Relaxed structures: Fm-3m Cu(110) on Pm-3m PdCu3(110)

2 cells of Cu(110) on 1 of PdCu3(110), with [001] along [001]; the film is strained by +2.7% and +2.7% in the plane and −1.5% along its normal. The learned potential PET-MAD placed the film on the substrate, for up to three pairs of terminations. DFT then relaxed up to 6 Å on each side of the interface, with the rest of the substrate held and the rest of the film rigid, and the same atoms of each slab alone.

The interface (35 Cu and 5 Pd atoms), relaxed in r2SCAN+rVV10:
40
Lattice="3.6652 0 0 0 5.1834 0 0 0 38.4" pbc="T T F"
Cu 1.831 1.351 7.375
Cu 1.831 3.83 7.375
Cu 3.664 2.591 8.495
Pd 3.664 5.183 8.479
Cu 1.833 1.292 9.835
Cu 1.832 3.892 9.836
Cu 0 0 11.094
Pd 0.001 2.591 11.106
Cu 1.833 1.296 12.376
Cu 1.833 3.888 12.376
Pd 0 0 13.672
Cu 0 2.592 13.672
Cu 1.833 1.296 14.946
Cu 1.833 3.886 14.948
Pd 0 2.588 16.242
Cu 3.664 5.18 16.231
Cu 1.833 1.29 17.517
Cu 1.833 3.881 17.518
Cu 0.001 2.584 18.819
Pd 0.001 5.176 18.804
Cu 1.833 1.32 20.081
Cu 1.833 3.851 20.081
Cu 0.001 2.588 21.313
Cu 0.001 5.179 21.35
Cu 1.833 1.295 22.546
Cu 1.833 3.882 22.546
Cu 0 2.59 23.78
Cu 0 5.181 23.792
Cu 1.833 1.296 25.018
Cu 1.832 3.887 25.017
Cu 3.665 0.001 26.26
Cu 3.665 2.593 26.26
Cu 1.832 1.297 27.482
Cu 1.832 3.889 27.482
Cu 0 0.001 28.69
Cu 0 2.593 28.69
Cu 1.831 1.293 29.989
Cu 1.831 3.885 29.989
Cu 3.663 2.587 31.074
Cu 3.663 5.179 31.074

The slab of Pm-3m PdCu3(110) alone (15 Cu and 5 Pd atoms), relaxed in r2SCAN+rVV10:
20
Lattice="3.6652 0 0 0 5.1834 0 0 0 25.6" pbc="T T F"
Cu 1.831 1.351 7.094
Cu 1.831 3.83 7.095
Cu 3.664 2.591 8.215
Pd 3.664 5.183 8.198
Cu 1.833 1.292 9.554
Cu 1.832 3.892 9.555
Cu 0 0 10.814
Pd 0.001 2.591 10.825
Cu 1.833 1.296 12.095
Cu 1.833 3.888 12.095
Pd 0 0 13.391
Cu 0 2.592 13.391
Cu 1.833 1.292 14.668
Cu 1.833 3.891 14.668
Pd 0 2.592 15.935
Cu 0 0 15.974
Cu 1.833 1.291 17.266
Cu 1.833 3.892 17.266
Cu 0 2.591 18.437
Pd 0 5.183 18.518

The strained slab of Fm-3m Cu(110) alone (20 Cu atoms), relaxed in r2SCAN+rVV10:
20
Lattice="3.6652 0 0 0 5.1834 0 0 0 24" pbc="T T F"
Cu 1.831 1.294 6.528
Cu 1.831 3.886 6.528
Cu 3.664 2.591 7.62
Cu 3.664 5.182 7.62
Cu 1.831 1.296 8.912
Cu 1.831 3.888 8.911
Cu 3.664 0.001 10.129
Cu 3.664 2.592 10.129
Cu 1.831 1.297 11.376
Cu 1.831 3.889 11.376
Cu 3.664 0.002 12.614
Cu 3.664 2.594 12.614
Cu 1.831 1.298 13.836
Cu 1.831 3.89 13.836
Cu 3.664 0.003 15.044
Cu 3.664 2.594 15.044
Cu 1.83 1.295 16.343
Cu 1.83 3.886 16.343
Cu 3.662 2.588 17.428
Cu 3.662 5.18 17.428

The interface (35 Cu and 5 Pd atoms), relaxed in r2SCAN+rVV10:
40
Lattice="3.6652 0 0 0 5.1834 0 0 0 38.4" pbc="T T F"
Pd 3.665 2.589 7.346
Cu 0 5.181 7.419
Cu 1.832 1.3 8.592
Cu 1.833 3.884 8.589
Pd 0 0 9.913
Cu 3.663 2.591 9.893
Cu 1.832 1.299 11.187
Cu 1.832 3.886 11.188
Cu 0 0 12.458
Pd 0 2.592 12.458
Cu 1.833 1.296 13.754
Cu 1.833 3.888 13.754
Cu 3.664 2.591 15.023
Pd 0 5.183 15.035
Cu 1.833 1.293 16.311
Cu 1.833 3.889 16.313
Pd 0.001 2.59 17.597
Cu 0.001 5.182 17.615
Cu 1.834 1.262 18.877
Cu 1.834 3.915 18.877
Cu 0.002 2.586 20.135
Cu 0.002 5.178 20.101
Cu 1.835 1.283 21.351
Cu 1.835 3.88 21.351
Cu 0.002 2.577 22.587
Cu 0.002 5.169 22.576
Cu 1.835 1.28 23.814
Cu 1.835 3.873 23.814
Cu 0.002 5.171 25.049
Cu 0.002 2.579 25.052
Cu 1.835 1.284 26.293
Cu 1.835 3.876 26.293
Cu 0.003 2.58 27.515
Cu 0.003 5.172 27.515
Cu 1.835 1.285 28.723
Cu 1.835 3.876 28.723
Cu 0.001 2.577 30.022
Cu 0.001 5.168 30.022
Cu 1.833 1.279 31.107
Cu 1.833 3.87 31.107

The slab of Pm-3m PdCu3(110) alone (15 Cu and 5 Pd atoms), relaxed in r2SCAN+rVV10:
20
Lattice="3.6652 0 0 0 5.1834 0 0 0 25.6" pbc="T T F"
Pd 3.665 2.589 7.096
Cu 0 5.181 7.169
Cu 1.832 1.3 8.342
Cu 1.833 3.884 8.339
Cu 3.663 2.591 9.643
Pd 0 0 9.663
Cu 1.832 1.299 10.937
Cu 1.832 3.886 10.938
Cu 0 0 12.208
Pd 0 2.592 12.208
Cu 1.833 1.296 13.504
Cu 1.833 3.888 13.504
Pd 0 0 14.789
Cu 3.664 2.591 14.794
Cu 1.832 1.305 16.063
Cu 1.832 3.878 16.063
Cu 3.665 0 17.4
Pd 0 2.592 17.407
Cu 1.832 1.24 18.539
Cu 1.832 3.943 18.539
